V4CrSi3 (I4/mcm)

V4CrSi3 was built from Mo4CrSi3 (I4/mcm; itself a constructed crystal) by replacing Mo by V.

Method
We optimised the atoms and lattice with plane-wave r2SCAN in VASP, keeping the symmetry. For comparison we relaxed it with PBEsol (VASP) and the machine-learned potential SevenNet-0.

Computing times, on virtual CPUs of a shared Intel Xeon server
Method | k-points | One run
r2SCAN (VASP) | 7×7×7 | 3.2 min on 16 CPUs
PBEsol (VASP) | 7×7×7 | 2 min on 8 CPUs
SevenNet-0 | n/a | under 1 s on 1 CPU
One run is the wall time to compute the 16-atom cell from scratch, at fixed geometry with those k-points, plus any analysis of its bands, orbitals and charges, which differs between methods.

The properties listed below are for a state with no moment on Cr. The density of states is a broadened average over interpolated bands, and can be 20% or more from the value at the Fermi level itself.

Structure
The crystal is tetragonal (I4/mcm). Its primitive cell in POSCAR format:
V4CrSi3
1.0
-4.6424 -2.3314 -4.6424
4.6424 -2.3314 4.6424
-4.6424 2.3314 4.6424
Si Cr V
6 2 8
Direct
0.75 0.75 0
0.25 0.25 0
0.1626 0.6626 0.8252
0.8374 0.3374 0.1748
0.6626 0.8374 0.5
0.3374 0.1626 0.5
0.25 0.75 0.5
0.75 0.25 0.5
0.7247 0.5773 0.302
0.2753 0.4227 0.698
0.5773 0.2753 0.8526
0.4227 0.7247 0.1474
0.7753 0.0773 0.8526
0.2247 0.9227 0.1474
0.9227 0.7753 0.698
0.0773 0.2247 0.302

Stability
At 0 K, SevenNet-0 finds no imaginary vibration at the zone centre.

Properties
Method | Formation energy (eV/atom) | Volume per atom (Å³) | Bulk modulus (GPa) | Density of states within 0.4 eV of E_F (states/eV per atom)
r2SCAN | −0.538 | 12.56 | n/a | 0.75
PBEsol | −0.607 | 12.41 | n/a | 0.78
SevenNet-0 | −0.564 | 12.87 | 185 | n/a

It has no band gap in r2SCAN, and the states at the Fermi level are mainly V d and Cr d.